Relaxed structures: amorphous Ge53La26Ti21 oxide

A learned potential made each cell by melting and quenching, and DFT then relaxed it at 0 K.

A cell of the glass, with its volume free (Ge19La10O67Ti7), relaxed in r2SCAN+rVV10:
103
Lattice="11.2751 0 0 0 11.2751 0 0 0 11.2751" pbc="T T T"
O 10.52 1.513 0.147
O 8.187 5.153 0.182
O 5.943 6.899 0.3
Ge 10.892 11.027 0.292
O 5.421 9.515 0.399
O 3.774 3.645 0.507
O 10.338 7.296 0.486
La 3.684 5.975 0.73
Ge 10.949 5.689 0.885
La 2.773 10.044 1.056
O 7.919 2.516 1.25
La 1.59 2.856 1.199
O 1.345 5.547 1.274
O 0.392 9.752 1.26
Ge 6.262 8.234 1.414
Ge 8.096 5.606 1.905
O 9.616 11.193 1.856
Ti 9.511 1.703 2.021
O 7.761 7.294 2.169
O 7.212 9.612 2.196
O 2.384 0.87 2.298
O 9.851 5.396 2.336
O 4.742 8.011 2.397
O 5.048 2.368 2.541
O 10.986 2.519 2.553
La 9.684 9.007 2.659
O 4.618 10.892 2.67
O 6.921 4.664 2.802
Ti 6.747 2.746 3.093
Ge 3.849 1.179 3.184
O 3.429 5.935 3.346
Ge 6.23 10.559 3.331
O 1.914 3.566 3.413
O 7.029 0.829 3.49
O 8.745 2.518 3.592
O 2.448 8.451 3.729
Ge 3.968 7.542 3.926
O 0.04 9.797 4.102
La 10.657 3.893 4.382
Ge 2.797 4.625 4.423
O 6.15 9.727 4.802
O 8.972 11.053 4.83
O 3.839 1.334 4.869
O 6.652 2.879 4.947
Ge 1.461 9.31 4.927
O 8.77 5.412 5.03
O 9.271 8.316 5.018
Ti 8.121 1.38 5.219
O 4.231 4.146 5.236
La 6.224 5.332 5.425
O 4.866 7.319 5.358
O 1.425 5.254 5.455
O 2.63 10.361 5.623
Ti 10.003 9.981 5.862
O 9.621 2.216 6.014
Ti 9.028 6.83 6.068
O 0.845 2.931 6.231
O 0.547 8.545 6.264
O 0.042 11.251 6.35
La 4.938 2.014 6.598
O 7.245 0.955 6.762
Ge 11.124 1.622 6.818
O 7.406 6.916 6.928
La 6.487 9.287 6.95
O 10.46 6.45 7.1
Ge 1.343 4.564 7.171
O 8.982 9.929 7.336
Ge 3.045 10.517 7.312
O 4.725 10.919 7.263
O 2.882 3.815 7.549
O 5.688 4.554 7.642
Ge 0.587 7.41 7.627
O 1.793 6.196 7.898
O 2.283 0.697 8.027
O 2.6 8.941 8.036
O 11.252 4.211 8.323
O 10.699 1.526 8.523
Ge 4.193 4.332 8.577
O 5.2 8.021 8.708
La 8.541 0.497 8.857
O 4.383 2.616 9.11
O 0.091 8.199 9.09
O 6.813 10.342 9.234
La 6.628 6.259 9.399
Ge 3.692 8.538 9.397
O 8.509 7.669 9.577
Ge 2.143 1.044 9.747
O 8.773 2.904 9.71
Ti 10.834 3.123 9.665
O 4.168 5.61 9.71
O 3.911 10.319 9.834
O 1.365 2.611 9.97
Ti 9.96 8.319 10.202
Ge 5.582 10.687 10.387
O 9.689 10.175 10.524
O 1.202 11.068 10.571
O 6.136 3.718 10.663
O 5.955 1.077 10.883
Ge 4.744 2.461 10.865
O 2.964 7.987 10.871
Ge 7.803 3.448 11.049
O 3.344 1.191 11.06
O 10.762 4.258 11.155

A cell of the glass, with its volume free (Ge18La8O64Ti8), relaxed in r2SCAN+rVV10:
98
Lattice="11.0361 0 0 0 11.0361 0 0 0 11.0361" pbc="T T T"
O 9.346 6.647 0.018
La 6.95 4.952 0.122
O 10.426 1.753 0.408
O 6.85 7.618 0.451
O 7.777 2.749 0.777
O 0.96 6.236 0.935
O 3.799 10.934 0.904
Ge 4.829 9.473 0.992
Ti 6.663 1.087 1.419
O 2.607 2.441 1.389
Ge 4.16 3.328 1.43
O 10.057 9.373 1.473
Ti 10.141 5.983 1.569
O 0.921 0.251 1.817
Ge 2.632 0.729 1.84
O 6.247 10.147 1.807
O 4.161 8.188 1.924
O 5.318 2.153 2.025
O 10.337 4.33 1.994
O 8.044 5.781 2.178
La 7.868 8.496 2.403
O 8.252 0.707 2.501
O 4.195 4.7 2.544
La 2.744 6.648 2.689
Ge 0.131 9.888 2.721
La 10.413 2.175 2.8
O 10.166 7.173 3.025
O 1.556 8.935 3.156
O 3.022 0.411 3.529
Ge 7.541 5.573 3.88
O 6.435 4.228 3.983
O 10.372 10.665 4.044
O 3.453 2.991 4.247
O 6.826 7.161 4.179
Ge 8.138 0.53 4.265
Ge 4.688 4.244 4.437
O 1.157 6.085 4.512
Ti 2.736 9.612 4.514
O 7.855 9.757 4.528
O 0.9 2.03 4.617
O 4.668 9.674 4.557
O 6.486 1.013 4.689
Ti 10.48 6.632 4.728
O 9.062 5.447 4.801
O 3.964 5.836 4.809
O 9.188 1.751 4.884
Ti 2.58 1.626 4.982
O 2.953 7.956 5.299
Ge 5.433 10.942 5.507
O 10.065 8.204 5.576
O 1.876 10.626 5.633
La 5.276 7.677 5.976
Ge 8.69 9.177 6.007
O 4.171 0.981 6.085
Ti 2.381 6.229 6.122
O 4.918 3.698 6.166
La 10.861 0.689 6.387
O 1.684 4.523 6.476
O 6.745 5.553 6.594
O 5.957 9.935 6.827
O 7.728 7.996 6.901
O 8.773 10.66 6.859
O 1.119 7.188 7.023
O 2.209 1.928 7.083
O 7.963 3.235 7.21
Ge 6.266 3.8 7.28
Ge 8.023 6.361 7.462
O 9.588 5.567 7.552
O 3.69 6.063 7.565
Ge 3.994 1.829 7.721
O 10.754 2.877 7.738
O 5.77 2.142 7.931
Ti 1.489 3.6 7.91
Ge 9.35 3.862 8.039
O 0.164 9.88 7.998
Ge 1.268 8.556 8.109
O 2.992 8.987 8.138
O 3.339 3.365 8.641
La 6.966 11.035 8.7
O 5.808 4.673 8.834
O 4.176 0.484 8.856
Ti 4.032 5.044 9.106
O 7.504 6.577 9.134
O 8.951 1.127 9.336
O 1.139 4.848 9.267
Ge 3.374 10.102 9.487
O 0.813 7.787 9.676
O 8.977 3.923 9.78
O 8.561 9.31 9.783
O 1.862 10.456 10.219
Ge 1.466 6.269 10.275
Ge 8.147 7.74 10.312
O 4.781 9.277 10.25
O 3.228 6.195 10.36
La 10.664 10.509 10.401
Ge 9.019 2.315 10.621
O 6.506 0.727 10.795
O 4.748 4.074 11.005

A cell of the glass, with its volume free (Ge19La10O67Ti7), relaxed in r2SCAN+rVV10:
103
Lattice="11.1288 0 0 0 11.1288 0 0 0 11.1288" pbc="T T T"
O 3.96 7.326 0.122
O 8.028 6.596 0.183
O 0.784 9.372 0.238
O 8.182 10.373 0.248
Ti 7.797 8.544 0.342
O 7.27 1.676 0.4
La 1.726 4.392 0.444
O 0.795 6.91 0.827
O 10.473 0.324 0.945
Ti 1.293 11.047 0.932
O 1.184 2.071 1.04
Ge 4.417 5.931 1.13
Ge 10.561 2.087 1.174
O 9.547 8.588 1.352
Ge 4.684 0.374 1.508
O 7.243 4.14 1.661
O 2.983 0.074 1.802
Ge 6.785 2.521 1.875
Ti 0.087 8.348 1.85
O 5.037 2.033 2.098
O 3.014 5.46 2.09
O 7.195 8.512 2.108
O 5.607 6.635 2.238
O 0.163 4.602 2.35
O 3.785 8.676 2.398
O 5.68 10.494 2.582
La 8.039 5.898 2.736
Ge 5.501 8.508 2.717
O 0.946 9.96 2.664
La 8.674 10.658 2.803
O 10.126 2.149 2.888
O 7.458 1.538 3.181
Ti 2.719 9.79 3.4
O 11.021 7.556 3.474
Ge 10.643 3.648 3.67
La 1.725 6.088 3.878
O 6.267 3.954 4.338
O 9.294 4.464 4.365
O 2.252 8.434 4.504
O 5.642 8.462 4.497
La 5.557 1.392 4.588
O 8.422 9.141 4.638
O 3.447 10.967 4.587
O 10.117 11.045 4.648
O 0.997 3.766 4.712
O 3.799 3.17 4.839
O 3.882 6.001 4.861
O 7.508 6.422 4.962
Ge 4.898 4.635 5.199
Ge 7.243 8.105 5.331
La 0.039 9.004 5.589
Ge 2.252 2.993 5.691
O 1.82 1.344 5.938
Ge 9.381 0.456 6.135
O 7.607 0.476 6.21
O 9.895 2.182 6.21
La 7.828 4.369 6.28
La 3.851 7.936 6.329
Ge 3.086 0.13 6.522
O 1.552 6.689 6.533
O 4.94 0.013 6.563
O 6.023 2.443 6.737
O 9.735 7.564 6.677
O 5.562 4.994 6.798
O 2.243 9.773 6.808
O 6.526 8.202 6.929
O 2.676 3.972 7.086
O 10.122 10.52 7.315
O 0.107 4.41 7.402
Ge 6.309 0.832 7.512
Ge 10.49 2.896 7.727
Ti 1.658 5.456 7.785
O 3.263 1.135 8.077
Ge 9.371 7.439 8.32
O 8.915 3.263 8.386
O 3.494 6.043 8.427
O 8.633 5.864 8.574
O 4.593 8.67 8.554
O 6.62 10.459 8.552
O 0.275 1.715 8.662
Ge 6.406 8.603 8.705
La 4.733 3.747 8.77
O 6.317 1.671 9.142
Ge 2 1.576 9.189
O 8.233 8.527 9.159
O 6.07 6.782 9.264
O 10.638 8.044 9.417
O 2.248 8.262 9.427
O 8.61 0.881 9.504
Ge 3.818 7.412 9.527
O 1.068 5.795 9.598
La 10.319 10.523 9.657
O 2.56 3.09 9.79
O 6.946 4.132 9.85
Ge 7.399 5.803 9.877
Ti 8.182 2.554 9.987
O 1.626 0.226 10.24
Ge 0.96 7.486 10.278
Ti 6.76 0.033 10.351
O 6.287 9.09 10.579
O 5.024 0.237 10.965
O 9.694 3.011 11.105
O 4.389 4.644 11.087

A cell of the glass, with its volume free (Ge18La8O64Ti8), relaxed in r2SCAN+rVV10:
98
Lattice="11.1015 0 0 0 11.1015 0 0 0 11.1015" pbc="T T T"
Ge 7.433 3.218 0.04
O 8.703 0.057 0.239
O 2.102 2.8 0.235
O 5.845 3.917 0.193
Ge 9.759 5.379 0.451
La 4.206 1.744 0.593
O 11.013 4.207 0.664
O 6.311 6.712 0.794
Ge 5.4 5.26 1.272
Ge 6.546 9.516 1.446
O 8.011 8.542 1.542
La 10.458 9.326 1.543
O 8.112 2.628 1.568
O 3.791 5.071 1.725
O 6.677 0.064 2.04
O 9.097 5.999 1.961
Ge 8.293 0.863 2.057
Ge 7.545 6.803 2.131
O 1.298 10.168 2.285
La 1.686 4.195 2.383
O 5.296 8.743 2.429
O 9.709 0.124 2.643
O 5.566 2.78 2.586
O 6.626 5.156 2.646
O 2.955 2.064 2.677
O 1.304 6.467 2.805
Ti 7.159 3.481 3.536
Ge 4.239 2.576 3.713
O 3.64 10.623 3.691
O 8.803 4.1 3.829
O 7.332 7.5 3.816
O 10.533 8.305 3.754
O 7.834 1.622 3.853
Ge 1.892 10.384 3.856
Ge 5.765 8.286 4.052
Ti 0.868 7.295 4.238
O 0.284 3.465 4.323
O 3.507 4.002 4.437
O 4.676 7.195 4.824
O 1.351 0.601 4.934
O 5.066 1.515 4.886
O 1.856 8.911 4.879
O 6.308 3.789 5.139
O 5.861 9.688 5.098
Ge 4.623 10.94 5.088
Ge 0.42 2.04 5.279
Ti 9.567 4.802 5.299
Ti 3.893 5.573 5.336
O 10.814 6.187 5.342
Ge 8.348 0.895 5.399
O 8.505 10.32 5.352
O 2.26 6.355 5.58
La 9.068 8.216 5.661
O 8.255 5.857 5.865
O 9.937 1.516 6.011
O 7.176 1.483 6.6
Ge 5.985 2.776 6.574
O 3.878 10.755 6.626
O 1.04 2.615 6.846
La 3.287 8.404 6.838
O 4.289 2.69 7.028
O 9.756 3.967 6.951
O 4.297 5.384 7.004
O 7.065 7.929 7.13
La 0.933 5.266 7.348
O 10.164 9.114 7.754
Ti 10.425 2.397 8.009
O 6.337 3.821 8.016
La 2.806 1.165 8.122
La 7.751 5.651 8.062
O 1.951 9.836 8.138
O 10.024 6.51 8.21
O 2.252 6.995 8.418
O 0.355 0.88 8.612
Ti 4.369 4.033 8.647
Ge 6.838 8.889 8.556
Ti 0.287 10.146 8.631
O 5.03 8.826 8.699
O 7.382 10.553 8.652
O 2.44 4.049 8.777
O 9 1.715 8.89
O 11.077 3.684 9.176
Ti 9.833 7.893 9.334
O 4.274 2.508 9.566
O 7.978 7.919 9.555
O 4.472 5.608 9.745
Ge 8.022 0.589 9.818
Ge 2.999 6.563 9.953
O 10.931 9.294 10.177
Ge 4.283 9.409 10.244
O 3.576 10.979 10.24
Ge 1.328 3.969 10.324
O 6.805 1.769 10.357
O 8.453 4.554 10.545
O 1.755 5.653 10.805
O 3.344 8.064 10.842
O 10.218 6.914 10.88
O 5.893 9.671 10.95

A cell of the glass, with its volume free (Ge19La10O67Ti7), relaxed in r2SCAN+rVV10:
103
Lattice="11.4767 0 0 0 11.4767 0 0 0 11.4767" pbc="T T T"
La 8.244 1.532 0.147
Ge 5.05 4.913 0.137
O 8.968 7.867 0.291
O 10.092 5.418 0.455
Ti 4.987 1.009 0.555
O 4.859 8.449 0.686
Ge 1.836 4.9 0.758
Ti 10.775 7.266 0.814
O 0.929 0.574 0.922
O 3.562 5.421 1.035
O 1.885 9.339 1.106
O 5.694 3.703 1.213
O 1.093 6.367 1.274
O 3.622 1.799 1.563
O 1.269 3.423 1.561
La 6.98 7.665 1.657
O 6.335 0.931 1.759
Ge 1.924 1.753 1.808
O 8.428 3.302 1.784
O 9.618 0.708 2.129
La 3.167 7.761 2.145
O 10.911 8.263 2.213
O 7.894 9.669 2.17
Ge 6.958 3.981 2.4
La 10.491 2.958 2.793
La 0.485 10.426 2.793
Ge 8.648 10.963 2.932
O 7.029 5.625 2.97
O 5.327 8.029 3.28
O 1.305 1.331 3.392
O 4.773 0.001 3.592
O 2.497 9.726 3.741
Ti 6.171 1.183 3.892
O 6.509 3.077 3.851
O 7.72 0.363 4.148
O 9.876 10.384 4.125
O 0.629 3.96 4.241
O 9.566 5.022 4.344
O 3.267 7.157 4.541
Ge 3.743 10.545 4.629
O 10.245 1.859 4.818
Ge 4.918 7.822 4.947
O 0.472 6.751 5.024
Ge 11.144 5.168 5.05
Ge 10.089 0.209 5.332
La 7.451 5.127 5.428
O 4.633 9.409 5.664
O 0.303 11.294 5.716
O 3.116 0.285 5.764
O 5.897 1.3 5.76
La 1.194 2.203 5.823
Ge 2.057 6.786 5.775
O 3.62 2.95 6.005
O 5.803 6.769 5.955
O 2.501 5.152 6.116
Ge 4.316 1.413 6.463
O 11.182 4.532 6.709
O 9.096 11.318 6.726
O 8.255 6.832 7.014
O 2.222 8.006 7.001
Ge 3.787 4.593 7.185
O 8.327 3.821 7.331
O 5.561 4.393 7.33
O 10.574 2.076 7.608
La 0.761 9.925 7.559
O 10.971 7.949 7.73
Ge 10.018 3.755 7.771
O 1.822 0.796 8.017
O 3.968 6.293 8.137
Ge 9.581 0.706 8.182
O 4.542 1.122 8.187
O 2.695 3.613 8.201
Ge 9.401 7.48 8.18
O 3.146 9.933 8.383
La 6.384 6.487 8.618
Ti 3.419 8.082 8.551
La 6.545 2.622 8.678
O 8.696 8.907 9.014
O 10.777 11.221 8.989
Ti 3.013 0.237 9.113
O 8.208 1.066 9.143
O 10.542 4.304 9.334
O 5.185 8.473 9.29
O 8.768 6.323 9.473
Ge 2.929 3.359 9.879
O 4.58 4.048 10.14
O 2.502 7.929 10.106
O 1.432 10.652 10.125
O 2.917 1.714 10.424
O 7.958 3.789 10.386
Ge 9.309 4.913 10.445
O 1.77 4.475 10.56
Ti 11.255 0.318 10.824
O 5.988 1.692 10.753
Ti 8.799 9.342 10.763
Ge 5.304 9.428 10.8
O 10.526 1.864 10.877
O 11.343 8.344 10.853
Ge 1.458 9.09 10.928
O 4.425 10.945 10.924
O 7.026 9.754 11.03
O 6.133 6.167 11.149
O 9.803 10.79 11.384

A cell of the glass, with its volume free (Ge19La8O64Ti7), relaxed in r2SCAN+rVV10:
98
Lattice="10.952 0 0 0 10.952 0 0 0 10.952" pbc="T T T"
Ge 1.762 0.883 0.143
O 6.131 8.828 0.315
O 10.584 8.844 0.477
O 3.423 0.725 0.592
Ge 1.054 7.796 0.606
O 6.158 4.823 0.682
Ge 4.489 5.433 0.898
O 9.32 0.714 1.003
Ge 7.416 7.897 1.001
O 0.565 6.067 1.107
O 3.653 3.964 1.317
O 6.057 0.602 1.377
Ge 10.209 10.214 1.527
O 0.853 0.392 1.598
O 8.383 9.306 1.587
La 4.22 9.49 1.607
O 0.772 3.485 1.691
O 2.165 8.527 1.678
O 4.568 6.809 1.963
O 7.49 2.893 2.23
Ti 7.295 4.806 2.16
O 9.209 4.782 2.284
O 7.298 6.891 2.439
La 9.948 2.357 2.734
Ge 10.58 5.83 2.671
Ge 6.618 1.467 2.757
O 10.276 7.369 3.313
O 10.406 10.236 3.286
La 2.652 3.523 3.498
O 6.213 4.983 3.548
O 3.096 10.601 3.469
O 7.812 0.555 3.726
Ti 5.205 6.601 3.682
Ti 1.32 10.9 3.711
O 5.252 1.904 3.802
O 5.303 8.452 3.779
O 0.433 4.798 3.926
O 1.082 1.705 4.017
O 3.534 5.694 3.991
La 8.457 8.666 3.995
O 8.593 2.716 4.935
O 1.318 9.936 5.307
La 3.82 9.366 5.423
Ge 8.038 0.993 5.486
O 2.297 7.58 5.456
Ge 5.138 2.021 5.585
O 9.362 5.176 5.592
O 3.976 3.253 5.804
O 2.003 4.646 5.798
Ge 0.17 4.924 5.776
Ge 3.129 6.065 5.766
O 4.902 6.54 5.808
O 9.782 8.554 5.786
O 7.542 10.205 5.828
Ti 0.508 8.373 6.025
O 7.213 7.583 6.062
O 9.625 0.68 6.203
Ge 8.26 3.96 6.168
O 6.625 4.557 6.227
O 4.365 0.592 6.257
O 6.704 1.803 6.382
O 0.215 3.276 6.725
O 0.38 6.423 6.77
Ge 6.455 6.185 6.906
Ge 7.142 9.047 7.072
Ge 10.424 1.739 7.321
O 5.482 9.386 7.37
O 1.091 0.944 7.511
O 8.787 3.157 7.675
O 2.933 6.133 7.702
La 2.481 3.179 7.798
O 0.602 8.889 7.807
O 7.973 5.881 7.965
O 3.091 9.849 7.984
Ti 4.558 0.044 8.12
Ge 1.447 10.337 8.318
O 5.621 6.682 8.386
O 8.079 8.778 8.584
Ti 0.96 6.604 8.653
O 3.662 1.486 8.772
Ge 4.214 5.818 8.903
O 9.818 1.358 8.987
O 4.376 4.087 9.016
Ge 8.548 7.069 9.076
O 10.244 6.817 9.243
O 5.754 0.225 9.446
Ge 8.83 2.784 9.439
O 1.29 4.925 9.375
O 1.71 7.652 9.937
O 1.204 10.573 10.016
O 7.372 2.267 10.142
O 1.439 2.454 10.302
O 9.816 3.798 10.472
O 3.863 6.366 10.51
La 7.666 10.727 10.528
La 4.995 2.317 10.591
O 8.094 6.833 10.751
Ti 0.621 4.029 10.926
